Relaxed structures from a DFT study of these cases:
- MoO2Cl2 adsorbed on a full inhibitor layer of trichloro(propyl)silane (bound by Si(nPr)Cl3 + H* → SiC3H7Cl2* + HCl; 2.7 per nm²) on amorphous Al2O3 with 7.2 OH per nm²
- the reaction O-H* + MoO2Cl2 → O-MoO2Cl* + HCl at a full inhibitor layer of trichloro(propyl)silane (bound by Si(nPr)Cl3 + H* → SiC3H7Cl2* + HCl; 2.7 per nm²) on amorphous Al2O3 with 7.2 OH per nm²
- the reaction O-[C3H7Cl2Si]* + MoO2Cl2 → O-MoOCl2(O[C3H7Cl2Si])* at a full inhibitor layer of trichloro(propyl)silane (bound by Si(nPr)Cl3 + H* → SiC3H7Cl2* + HCl; 2.7 per nm²) on amorphous Al2O3 with 7.2 OH per nm²
- MoO2Cl2 adsorbed on a full inhibitor layer of trichloro(propyl)silane (bound by Si(nPr)Cl3 + H* → SiC3H7Cl2* + HCl; 2.7 per nm²), less one molecule per cell, on amorphous Al2O3 with 7.2 OH per nm²
- the reaction O-H* + MoO2Cl2 → O-MoO2Cl* + HCl at a full inhibitor layer of trichloro(propyl)silane (bound by Si(nPr)Cl3 + H* → SiC3H7Cl2* + HCl; 2.7 per nm²), less one molecule per cell, on amorphous Al2O3 with 7.2 OH per nm²
- the reaction O-[C3H7Cl2Si]* + MoO2Cl2 → O-MoOCl2(O[C3H7Cl2Si])* at a full inhibitor layer of trichloro(propyl)silane (bound by Si(nPr)Cl3 + H* → SiC3H7Cl2* + HCl; 2.7 per nm²), less one molecule per cell, on amorphous Al2O3 with 7.2 OH per nm²

They can include metastable forms and reference structures, such as a clean host or a free molecule. Learned potentials proposed many of the starting structures, and made any amorphous part.

A slab (Al36C6Cl6H26MoO63Si2), relaxed in r2SCAN+rVV10 with the first 52 atoms held:
140
Lattice="10.3634 0 0 -0.0736 10.699 0 0 0 30" pbc="T T F"
H 0.559 4.656 6
H 9.607 0.713 6.199
H 5.632 10.403 6.731
O 0.467 5.129 6.829
O 9.748 10.666 6.761
H 9.216 6.821 7.071
O 5.081 10.394 7.52
H 5.85 3.325 7.611
H 1.074 0.032 7.696
O 8.667 6.339 7.703
O 9.895 2.857 7.856
O 7.309 9.059 7.923
O 7.394 1.112 8.008
O 5.21 2.731 8.013
O 2.407 3.369 8.13
Al 9.449 4.684 8.081
Al 1.776 5.05 8.104
O 2.843 6.349 8.106
Al 8.641 10.293 8.097
O 1.708 0.529 8.281
Al 1.059 2.227 8.485
Al 5.694 1.061 8.626
O 7.882 4.029 8.639
O 9.609 8.793 8.656
Al 8.473 2.212 8.85
Al 5.698 9.097 8.78
Al 8.071 7.672 8.858
O 3.776 9.044 9.201
Al 3.864 3.176 9.336
O 0.419 4.942 9.326
O 9.387 0.712 9.424
Al 3.141 7.388 9.432
O 4.031 1.361 9.509
O 6.329 7.542 9.528
Al 2.936 10.63 9.5
O 5.972 10.427 9.972
Al 6.879 4.149 10.114
O 0.801 2.328 10.245
O 5.134 4.168 10.174
Al 10.305 8.272 10.16
O 1.593 7.613 10.329
O 9.011 7.104 10.36
O 7.605 2.534 10.503
O 2.728 4.054 10.619
Al 0.226 0.58 10.739
O 4.096 6.629 10.674
Al 0.954 4.024 10.781
O 1.936 10.629 10.955
O 7.274 5.504 11.122
Al 5.875 6.843 11.183
O 9.971 9.604 11.252
Al 4.009 4.947 11.604
Al 5.88 10.122 11.639
Al 8.89 5.928 11.704
O 10.066 4.556 11.954
Al 8.005 1.814 12.091
Al 2.004 7.278 12.082
O 9.726 1.308 12.205
O 6.378 8.457 12.185
O 4.381 10.54 12.5
O 6.876 0.549 12.58
O 2.474 5.645 12.561
O 5.238 5.974 12.616
O 0.298 7.451 12.68
Al 2.546 10.396 12.691
O 4.488 3.599 12.807
Al 10.101 9.147 12.902
O 2.755 8.534 13.071
O 7.6 3.106 13.183
O 2.294 1.444 13.299
O 8.64 5.951 13.51
O 0.89 10.24 13.531
Al 0.374 1.224 13.718
Al 3.504 2.547 13.795
Al 6.008 3.336 13.811
Al 9.72 4.366 13.825
Al 7.091 8.524 13.854
Al 5.348 0.228 14.04
O 8.841 8.616 13.983
Al 2.275 5.397 14.302
Al 5.16 6.158 14.324
O 0.2 2.884 14.358
O 5.051 1.905 14.495
O 0.574 5.533 14.536
Al 9.993 7.07 14.455
O 2.593 3.715 14.812
O 3.513 6.556 14.84
O 6.537 7.152 14.766
O 6.619 9.993 14.783
H 1.65 3.347 14.891
O 6.046 4.724 14.917
Al 2.858 8.325 14.945
O 3.85 10.006 14.913
O 9.419 0.829 14.961
Al 7.647 5.63 15.089
O 1.023 8.057 15.229
O 8.658 4.175 15.34
Al 8.064 0.004 15.705
Al 9.235 2.523 15.734
O 8.869 6.772 15.95
H 3.876 10.198 15.864
H 0.866 8.326 16.158
O 7.615 1.65 16.299
H 8.312 8.529 16.563
H 9.335 6.364 16.699
O 3.124 8.384 16.704
O 8.372 9.449 16.888
H 7.138 1.882 17.1
O 10.199 2.627 17.187
Cl 0.885 5.398 17.831
Cl 5.384 6.692 17.807
O 0.471 9.047 17.814
H 2.343 2.017 17.921
Si 4.055 8.282 17.973
Cl 5.233 10.017 17.993
Si 10.225 3.65 18.4
Cl 8.286 4.291 18.786
O 8.661 7.706 18.849
Mo 9.441 9.193 18.782
H 3.684 1.621 19.002
C 2.606 1.776 18.955
Cl 8.393 0.501 19.19
H 2.121 0.825 19.199
H 2.659 3.816 19.646
H 2.549 7.285 19.557
C 3.216 8.155 19.604
H 2.559 9.028 19.693
C 2.171 2.874 19.917
C 0.651 3.08 19.971
H 0.151 2.15 20.264
H 0.393 3.824 20.733
H 4.806 7.193 20.705
C 4.144 8.057 20.819
H 2.52 2.629 20.925
H 4.795 8.936 20.854
Cl 0.005 9.306 20.868
H 2.716 7.063 22.112
C 3.366 7.941 22.124
H 2.732 8.815 22.281
H 4.038 7.852 22.98

A slab (Al36C6Cl4H26O61Si2), relaxed in r2SCAN+rVV10 with the first 52 atoms held:
135
Lattice="10.3634 0 0 -0.0736 10.699 0 0 0 30" pbc="T T F"
H 0.559 4.656 6
H 9.607 0.713 6.199
H 5.632 10.403 6.731
O 0.467 5.129 6.829
O 9.748 10.666 6.761
H 9.216 6.821 7.071
O 5.081 10.394 7.52
H 5.85 3.325 7.611
H 1.074 0.032 7.696
O 8.667 6.339 7.703
O 9.895 2.857 7.856
O 7.309 9.059 7.923
O 7.394 1.112 8.008
O 5.21 2.731 8.013
O 2.407 3.369 8.13
Al 9.449 4.684 8.081
Al 1.776 5.05 8.104
O 2.843 6.349 8.106
Al 8.641 10.293 8.097
O 1.708 0.529 8.281
Al 1.059 2.227 8.485
Al 5.694 1.061 8.626
O 7.882 4.029 8.639
O 9.609 8.793 8.656
Al 8.473 2.212 8.85
Al 5.698 9.097 8.78
Al 8.071 7.672 8.858
O 3.776 9.044 9.201
Al 3.864 3.176 9.336
O 0.419 4.942 9.326
O 9.387 0.712 9.424
Al 3.141 7.388 9.432
O 4.031 1.361 9.509
O 6.329 7.542 9.528
Al 2.936 10.63 9.5
O 5.972 10.427 9.972
Al 6.879 4.149 10.114
O 0.801 2.328 10.245
O 5.134 4.168 10.174
Al 10.305 8.272 10.16
O 1.593 7.613 10.329
O 9.011 7.104 10.36
O 7.605 2.534 10.503
O 2.728 4.054 10.619
Al 0.226 0.58 10.739
O 4.096 6.629 10.674
Al 0.954 4.024 10.781
O 1.936 10.629 10.955
O 7.274 5.504 11.122
Al 5.875 6.843 11.183
O 9.971 9.604 11.252
Al 4.009 4.947 11.604
Al 5.875 10.115 11.641
Al 8.893 5.929 11.702
O 10.068 4.555 11.954
Al 8.002 1.811 12.092
Al 1.995 7.277 12.081
O 9.726 1.319 12.193
O 6.371 8.453 12.202
O 4.38 10.535 12.512
O 6.867 0.547 12.585
O 2.476 5.649 12.562
O 5.233 5.974 12.622
O 0.285 7.436 12.663
Al 2.543 10.398 12.688
O 4.488 3.592 12.8
Al 10.102 9.137 12.901
O 2.733 8.537 13.079
O 7.597 3.109 13.177
O 2.297 1.44 13.299
O 8.626 5.929 13.507
O 0.881 10.247 13.528
Al 0.367 1.234 13.705
Al 3.505 2.545 13.796
Al 6.003 3.335 13.799
Al 9.717 4.363 13.825
Al 7.084 8.521 13.885
Al 5.379 0.226 14.041
O 8.832 8.585 13.957
Al 2.266 5.4 14.299
Al 5.145 6.16 14.33
O 0.225 2.898 14.357
Al 9.95 7.065 14.445
O 5.056 1.902 14.491
O 0.565 5.545 14.535
H 1.623 3.348 14.83
O 2.585 3.72 14.795
O 6.524 7.142 14.794
O 6.64 9.995 14.81
O 9.387 0.865 14.901
O 6.029 4.717 14.915
O 3.493 6.576 14.851
O 3.887 9.966 14.928
Al 2.833 8.337 14.953
Al 7.636 5.614 15.079
O 0.974 8.083 15.203
O 8.645 4.149 15.343
Al 9.217 2.504 15.731
Al 8.059 10.656 15.738
H 3.909 10.153 15.88
O 8.874 6.7 15.956
H 0.697 8.516 16.024
O 7.645 1.609 16.357
H 9.403 6.206 16.602
H 2.158 1.731 16.66
O 3.029 8.437 16.738
H 3.897 1.424 16.83
O 8.695 9.564 16.88
H 8.351 8.675 16.979
H 7.164 1.825 17.157
O 10.203 2.563 17.165
C 2.947 1.471 17.369
H 2.72 0.473 17.754
Cl 0.972 5.302 17.799
Cl 4.937 6.321 17.814
Si 3.914 8.124 18.012
H 3.335 3.462 18.096
Cl 5.419 9.563 18.154
Si 0.337 3.395 18.407
C 3.046 2.487 18.501
H 3.855 2.184 19.173
C 1.753 2.628 19.319
H 2.159 7.376 19.471
C 2.975 8.097 19.601
H 1.409 1.644 19.663
Cl 9.126 3.762 19.696
H 2.499 9.08 19.707
H 1.934 3.227 20.216
H 4.27 6.786 20.72
C 3.785 7.758 20.855
H 4.591 8.487 20.98
H 2.13 6.972 22.015
C 2.918 7.724 22.107
H 2.435 8.689 22.275
H 3.508 7.484 22.993

A slab (Al36C6Cl6H26MoO63Si2), relaxed in r2SCAN+rVV10 with the first 52 atoms held:
140
Lattice="10.3634 0 0 -0.0736 10.699 0 0 0 30" pbc="T T F"
H 0.559 4.656 6
H 9.607 0.713 6.199
H 5.632 10.403 6.731
O 0.467 5.129 6.829
O 9.748 10.666 6.761
H 9.216 6.821 7.071
O 5.081 10.394 7.52
H 5.85 3.325 7.611
H 1.074 0.032 7.696
O 8.667 6.339 7.703
O 9.895 2.857 7.856
O 7.309 9.059 7.923
O 7.394 1.112 8.008
O 5.21 2.731 8.013
O 2.407 3.369 8.13
Al 9.449 4.684 8.081
Al 1.776 5.05 8.104
O 2.843 6.349 8.106
Al 8.641 10.293 8.097
O 1.708 0.529 8.281
Al 1.059 2.227 8.485
Al 5.694 1.061 8.626
O 7.882 4.029 8.639
O 9.609 8.793 8.656
Al 8.473 2.212 8.85
Al 5.698 9.097 8.78
Al 8.071 7.672 8.858
O 3.776 9.044 9.201
Al 3.864 3.176 9.336
O 0.419 4.942 9.326
O 9.387 0.712 9.424
Al 3.141 7.388 9.432
O 4.031 1.361 9.509
O 6.329 7.542 9.528
Al 2.936 10.63 9.5
O 5.972 10.427 9.972
Al 6.879 4.149 10.114
O 0.801 2.328 10.245
O 5.134 4.168 10.174
Al 10.305 8.272 10.16
O 1.593 7.613 10.329
O 9.011 7.104 10.36
O 7.605 2.534 10.503
O 2.728 4.054 10.619
Al 0.226 0.58 10.739
O 4.096 6.629 10.674
Al 0.954 4.024 10.781
O 1.936 10.629 10.955
O 7.274 5.504 11.122
Al 5.875 6.843 11.183
O 9.971 9.604 11.252
Al 4.009 4.947 11.604
Al 5.887 10.116 11.635
Al 8.89 5.925 11.705
O 10.067 4.549 11.958
Al 8.011 1.812 12.088
Al 1.997 7.285 12.081
O 9.733 1.308 12.22
O 6.377 8.45 12.186
O 4.384 10.543 12.477
O 6.883 0.542 12.58
O 2.475 5.66 12.562
O 5.235 5.977 12.62
O 0.292 7.455 12.689
Al 2.547 10.4 12.693
O 4.506 3.588 12.779
Al 10.096 9.151 12.905
O 2.752 8.54 13.066
O 7.606 3.102 13.181
O 2.287 1.449 13.273
O 8.631 5.943 13.507
O 0.89 10.236 13.548
Al 0.384 1.222 13.739
Al 3.508 2.545 13.765
Al 6.009 3.343 13.796
Al 9.713 4.357 13.83
Al 7.082 8.513 13.857
Al 5.344 0.237 14.016
O 8.83 8.632 13.984
Al 2.263 5.424 14.303
Al 5.147 6.16 14.328
O 0.2 2.879 14.406
O 5.055 1.909 14.478
O 0.559 5.524 14.541
Al 9.98 7.057 14.464
O 2.598 3.734 14.729
H 1.661 3.355 14.832
O 6.513 7.157 14.79
O 6.594 9.984 14.777
O 6.036 4.725 14.913
O 3.508 6.579 14.856
Al 2.85 8.351 14.937
O 3.821 10.042 14.866
O 9.413 0.832 14.984
Al 7.642 5.624 15.097
O 1.031 8.025 15.238
O 8.641 4.167 15.329
Al 8.03 0.014 15.67
Al 9.196 2.529 15.741
H 3.788 10.294 15.802
O 8.856 6.751 15.941
H 0.92 8.099 16.207
O 7.578 1.648 16.274
H 8.455 7.574 16.253
O 3.11 8.489 16.698
H 6.97 1.972 16.946
O 8.377 9.513 16.894
Cl 2.224 1.396 16.955
O 9.959 2.674 17.336
Cl 1.838 4.673 17.644
Cl 5.278 10.143 17.938
Si 1.051 2.789 17.99
Cl 5.246 6.808 17.99
O 0.402 8.411 17.971
Si 4.003 8.464 17.997
H 8.648 3.448 18.171
Mo 9.314 9.17 18.422
Cl 7.499 3.941 18.604
H 3.921 2.567 19.078
O 9.705 10.612 19.206
H 2.434 9.438 19.511
C 3.101 8.569 19.601
H 2.444 7.694 19.666
C 1.129 2.495 19.812
Cl 8.178 7.826 19.831
H 0.99 1.422 19.969
C 3.665 2.313 20.109
H 3.576 1.224 20.163
H 0.227 2.973 20.217
H 2.472 4.075 20.428
C 2.376 2.993 20.553
H 4.505 2.613 20.737
H 4.656 9.538 20.745
C 3.97 8.692 20.854
H 4.598 7.802 20.953
H 2.225 2.821 21.623
H 2.514 9.778 22.035
C 3.131 8.878 22.112
H 2.459 8.03 22.265
H 3.758 8.976 23

A slab (Al36C6Cl5H25MoO63Si2), relaxed in r2SCAN+rVV10 with the first 52 atoms held:
138
Lattice="10.3634 0 0 -0.0736 10.699 0 0 0 30" pbc="T T F"
H 0.559 4.656 6
H 9.607 0.713 6.199
H 5.632 10.403 6.731
O 0.467 5.129 6.829
O 9.748 10.666 6.761
H 9.216 6.821 7.071
O 5.081 10.394 7.52
H 5.85 3.325 7.611
H 1.074 0.032 7.696
O 8.667 6.339 7.703
O 9.895 2.857 7.856
O 7.309 9.059 7.923
O 7.394 1.112 8.008
O 5.21 2.731 8.013
O 2.407 3.369 8.13
Al 9.449 4.684 8.081
Al 1.776 5.05 8.104
O 2.843 6.349 8.106
Al 8.641 10.293 8.097
O 1.708 0.529 8.281
Al 1.059 2.227 8.485
Al 5.694 1.061 8.626
O 7.882 4.029 8.639
O 9.609 8.793 8.656
Al 8.473 2.212 8.85
Al 5.698 9.097 8.78
Al 8.071 7.672 8.858
O 3.776 9.044 9.201
Al 3.864 3.176 9.336
O 0.419 4.942 9.326
O 9.387 0.712 9.424
Al 3.141 7.388 9.432
O 4.031 1.361 9.509
O 6.329 7.542 9.528
Al 2.936 10.63 9.5
O 5.972 10.427 9.972
Al 6.879 4.149 10.114
O 0.801 2.328 10.245
O 5.134 4.168 10.174
Al 10.305 8.272 10.16
O 1.593 7.613 10.329
O 9.011 7.104 10.36
O 7.605 2.534 10.503
O 2.728 4.054 10.619
Al 0.226 0.58 10.739
O 4.096 6.629 10.674
Al 0.954 4.024 10.781
O 1.936 10.629 10.955
O 7.274 5.504 11.122
Al 5.875 6.843 11.183
O 9.971 9.604 11.252
Al 4.009 4.947 11.604
Al 5.886 10.12 11.636
Al 8.891 5.922 11.703
O 10.068 4.549 11.958
Al 8.012 1.814 12.09
Al 1.998 7.286 12.081
O 9.733 1.308 12.216
O 6.377 8.454 12.183
O 4.384 10.543 12.484
O 6.884 0.544 12.583
O 2.473 5.66 12.56
O 5.236 5.974 12.619
O 0.295 7.458 12.694
Al 2.545 10.402 12.695
O 4.504 3.588 12.782
Al 10.096 9.154 12.906
O 2.752 8.541 13.068
O 7.609 3.11 13.179
O 2.29 1.449 13.276
O 8.634 5.941 13.505
O 0.888 10.24 13.548
Al 0.38 1.227 13.738
Al 3.508 2.545 13.774
Al 6.011 3.344 13.792
Al 9.712 4.354 13.834
Al 7.082 8.518 13.853
Al 5.34 0.236 14.022
O 8.83 8.636 13.985
Al 2.261 5.421 14.301
Al 5.149 6.157 14.326
O 0.204 2.884 14.401
O 5.06 1.911 14.482
O 0.558 5.526 14.544
Al 9.987 7.061 14.467
O 2.597 3.735 14.733
H 1.659 3.356 14.835
O 3.509 6.574 14.847
O 6.517 7.156 14.778
O 6.592 9.984 14.782
O 6.04 4.723 14.913
Al 2.858 8.345 14.937
O 3.821 10.039 14.877
O 9.404 0.842 14.971
Al 7.647 5.628 15.083
O 1.038 8.031 15.244
O 8.641 4.169 15.345
Al 8.038 0.014 15.663
Al 9.214 2.534 15.772
H 3.775 10.286 15.814
O 8.854 6.758 15.94
H 8.449 7.582 16.243
H 0.924 8.122 16.212
O 7.583 1.639 16.294
O 3.147 8.454 16.698
H 6.927 1.913 16.938
O 8.387 9.517 16.889
Cl 2.394 1.441 16.996
O 10.046 2.586 17.3
Cl 1.83 4.687 17.667
Cl 5.296 6.672 17.859
Si 1.094 2.768 17.988
Si 4.041 8.326 17.988
O 0.451 8.508 17.971
Cl 5.314 10.001 18.065
Mo 9.315 9.172 18.422
H 3.944 2.745 19.148
O 9.615 10.596 19.271
H 2.457 7.405 19.542
C 3.146 8.257 19.598
H 2.513 9.152 19.635
C 1.161 2.459 19.81
Cl 8.23 7.712 19.76
H 1.107 1.375 19.951
H 3.705 1.39 20.248
C 3.696 2.482 20.179
H 0.213 2.853 20.198
H 2.353 4.137 20.472
C 2.343 3.049 20.59
H 4.491 2.867 20.82
H 4.639 7.26 20.796
C 4.022 8.162 20.849
H 4.717 9.007 20.877
H 2.179 2.856 21.655
H 2.504 7.289 22.129
C 3.188 8.141 22.125
H 2.586 9.048 22.211
H 3.818 8.07 23.014

A slab (Al36C6Cl4H26O61Si2), relaxed in r2SCAN+rVV10 with the first 52 atoms held:
135
Lattice="10.3634 0 0 -0.0736 10.699 0 0 0 30" pbc="T T F"
H 0.559 4.656 6
H 9.607 0.713 6.199
H 5.632 10.403 6.731
O 0.467 5.129 6.829
O 9.748 10.666 6.761
H 9.216 6.821 7.071
O 5.081 10.394 7.52
H 5.85 3.325 7.611
H 1.074 0.032 7.696
O 8.667 6.339 7.703
O 9.895 2.857 7.856
O 7.309 9.059 7.923
O 7.394 1.112 8.008
O 5.21 2.731 8.013
O 2.407 3.369 8.13
Al 9.449 4.684 8.081
Al 1.776 5.05 8.104
O 2.843 6.349 8.106
Al 8.641 10.293 8.097
O 1.708 0.529 8.281
Al 1.059 2.227 8.485
Al 5.694 1.061 8.626
O 7.882 4.029 8.639
O 9.609 8.793 8.656
Al 8.473 2.212 8.85
Al 5.698 9.097 8.78
Al 8.071 7.672 8.858
O 3.776 9.044 9.201
Al 3.864 3.176 9.336
O 0.419 4.942 9.326
O 9.387 0.712 9.424
Al 3.141 7.388 9.432
O 4.031 1.361 9.509
O 6.329 7.542 9.528
Al 2.936 10.63 9.5
O 5.972 10.427 9.972
Al 6.879 4.149 10.114
O 0.801 2.328 10.245
O 5.134 4.168 10.174
Al 10.305 8.272 10.16
O 1.593 7.613 10.329
O 9.011 7.104 10.36
O 7.605 2.534 10.503
O 2.728 4.054 10.619
Al 0.226 0.58 10.739
O 4.096 6.629 10.674
Al 0.954 4.024 10.781
O 1.936 10.629 10.955
O 7.274 5.504 11.122
Al 5.875 6.843 11.183
O 9.971 9.604 11.252
Al 4.009 4.947 11.604
Al 5.884 10.116 11.636
Al 8.89 5.923 11.706
O 10.067 4.549 11.959
Al 8.01 1.815 12.091
Al 1.996 7.282 12.078
O 9.73 1.306 12.214
O 6.376 8.451 12.189
O 4.382 10.544 12.486
O 6.869 0.558 12.576
O 2.475 5.658 12.56
O 5.237 5.971 12.618
O 0.292 7.452 12.688
Al 2.547 10.403 12.692
O 4.502 3.592 12.793
Al 10.095 9.15 12.902
O 2.754 8.536 13.064
O 7.615 3.112 13.184
O 2.291 1.447 13.289
O 8.628 5.935 13.513
O 0.893 10.234 13.539
Al 0.373 1.217 13.736
Al 3.506 2.548 13.784
Al 6.015 3.349 13.8
Al 9.699 4.35 13.839
Al 7.076 8.517 13.869
Al 5.358 0.245 14.014
O 8.826 8.632 13.97
Al 2.257 5.416 14.297
Al 5.151 6.152 14.324
O 0.195 2.876 14.395
O 5.06 1.914 14.491
O 0.556 5.524 14.541
Al 9.969 7.055 14.46
O 2.581 3.732 14.745
H 1.634 3.352 14.818
O 6.506 7.155 14.792
O 6.591 9.991 14.772
O 6.044 4.726 14.925
O 3.507 6.571 14.853
Al 2.863 8.344 14.922
O 3.824 10.029 14.882
O 9.414 0.815 14.97
Al 7.655 5.647 15.111
O 1.029 8.042 15.221
O 8.635 4.162 15.36
Al 8.005 10.637 15.695
Al 9.195 2.506 15.756
H 3.767 10.298 15.811
O 8.875 6.772 15.939
H 0.896 8.159 16.172
O 7.597 1.593 16.294
H 8.586 7.626 16.33
O 3.094 8.447 16.703
O 8.39 9.385 16.84
H 6.898 1.887 16.88
Cl 2.536 1.551 17.115
O 10.069 2.543 17.269
H 7.792 9.286 17.585
Cl 1.76 4.718 17.774
H 1.066 9.552 17.824
Si 1.079 2.77 18.002
Cl 5.261 6.715 17.953
Si 3.947 8.318 18.021
Cl 5.187 10.011 18.18
H 0.325 8.241 18.76
C 0.753 9.246 18.824
H -0.051 9.922 19.121
H 2.48 7.204 19.566
C 2.965 8.188 19.582
C 1.073 2.384 19.809
C 1.916 9.288 19.81
H 2.399 10.271 19.768
H 0.714 1.353 19.914
H 3.175 1.945 20.032
H 0.309 3.022 20.269
H 2.746 3.592 20.433
H 3.68 8.162 20.41
C 2.413 2.555 20.528
H 1.527 9.183 20.828
C 2.332 2.171 22
H 2.04 1.124 22.114
H 3.291 2.309 22.502
H 1.589 2.779 22.522

A slab (Al36C6Cl6H26MoO63Si2), relaxed in r2SCAN+rVV10 with the first 52 atoms held:
140
Lattice="10.3634 0 0 -0.0736 10.699 0 0 0 30" pbc="T T F"
H 0.559 4.656 6
H 9.607 0.713 6.199
H 5.632 10.403 6.731
O 0.467 5.129 6.829
O 9.748 10.666 6.761
H 9.216 6.821 7.071
O 5.081 10.394 7.52
H 5.85 3.325 7.611
H 1.074 0.032 7.696
O 8.667 6.339 7.703
O 9.895 2.857 7.856
O 7.309 9.059 7.923
O 7.394 1.112 8.008
O 5.21 2.731 8.013
O 2.407 3.369 8.13
Al 9.449 4.684 8.081
Al 1.776 5.05 8.104
O 2.843 6.349 8.106
Al 8.641 10.293 8.097
O 1.708 0.529 8.281
Al 1.059 2.227 8.485
Al 5.694 1.061 8.626
O 7.882 4.029 8.639
O 9.609 8.793 8.656
Al 8.473 2.212 8.85
Al 5.698 9.097 8.78
Al 8.071 7.672 8.858
O 3.776 9.044 9.201
Al 3.864 3.176 9.336
O 0.419 4.942 9.326
O 9.387 0.712 9.424
Al 3.141 7.388 9.432
O 4.031 1.361 9.509
O 6.329 7.542 9.528
Al 2.936 10.63 9.5
O 5.972 10.427 9.972
Al 6.879 4.149 10.114
O 0.801 2.328 10.245
O 5.134 4.168 10.174
Al 10.305 8.272 10.16
O 1.593 7.613 10.329
O 9.011 7.104 10.36
O 7.605 2.534 10.503
O 2.728 4.054 10.619
Al 0.226 0.58 10.739
O 4.096 6.629 10.674
Al 0.954 4.024 10.781
O 1.936 10.629 10.955
O 7.274 5.504 11.122
Al 5.875 6.843 11.183
O 9.971 9.604 11.252
Al 4.009 4.947 11.604
Al 5.879 10.11 11.636
Al 8.889 5.928 11.71
O 10.073 4.556 11.964
Al 8.004 1.805 12.088
Al 1.996 7.288 12.081
O 9.728 1.308 12.209
O 6.374 8.444 12.184
O 4.378 10.542 12.487
O 6.872 0.542 12.575
O 2.474 5.66 12.558
O 5.235 5.971 12.618
O 0.295 7.456 12.694
Al 2.545 10.4 12.691
O 4.499 3.595 12.791
Al 10.093 9.151 12.904
O 2.754 8.538 13.072
O 7.602 3.082 13.199
O 2.281 1.45 13.284
O 8.636 5.948 13.515
O 0.891 10.237 13.538
Al 0.371 1.218 13.727
Al 3.503 2.545 13.77
Al 6.007 3.342 13.809
Al 9.724 4.375 13.84
Al 7.076 8.507 13.862
Al 5.355 0.238 14.018
O 8.825 8.637 13.975
Al 2.267 5.424 14.294
Al 5.153 6.15 14.325
O 0.172 2.87 14.402
O 5.046 1.908 14.482
Al 9.969 7.067 14.472
O 0.57 5.536 14.558
O 2.593 3.737 14.742
O 6.509 7.149 14.791
O 6.583 9.97 14.767
O 9.396 0.804 14.948
H 1.667 3.359 14.879
O 6.038 4.722 14.927
O 3.511 6.576 14.853
Al 2.866 8.348 14.938
O 3.827 10.029 14.892
Al 7.649 5.65 15.13
O 1.028 8.055 15.23
O 8.64 4.175 15.327
Al 9.109 2.494 15.651
Al 7.989 10.62 15.687
H 3.813 10.278 15.829
O 8.874 6.774 15.944
O 7.531 1.592 16.205
H 0.884 8.207 16.175
H 8.586 7.617 16.358
O 3.098 8.447 16.715
O 8.424 9.398 16.837
H 6.945 1.927 16.889
Cl 2.505 1.564 17.015
O 9.841 2.57 17.3
Cl 2.163 4.829 17.718
H 7.996 9.38 17.695
H 1.098 9.642 17.862
Cl 5.315 6.809 18
Si 3.959 8.374 18.037
Cl 5.162 10.102 18.135
Cl 7.568 4.027 18.386
Si 2.429 2.961 18.546
H 4.822 3.075 18.9
H 0.307 8.405 18.855
C 0.787 9.388 18.877
Mo 9.594 2.926 19.03
H 0.033 10.12 19.172
O 1.087 2.624 19.39
C 3.961 2.906 19.558
H 2.471 7.303 19.594
C 2.984 8.273 19.604
O 8.885 1.607 19.766
C 1.965 9.399 19.844
H 2.47 10.371 19.797
H 4.066 1.885 19.945
H 3.86 4.935 20.287
H 3.706 8.227 20.426
Cl 9.78 4.71 20.512
C 3.957 3.928 20.704
H 6.108 4.056 20.933
H 1.588 9.305 20.866
H 3.078 3.767 21.336
C 5.227 3.847 21.542
H 5.348 2.851 21.976
H 5.203 4.568 22.361
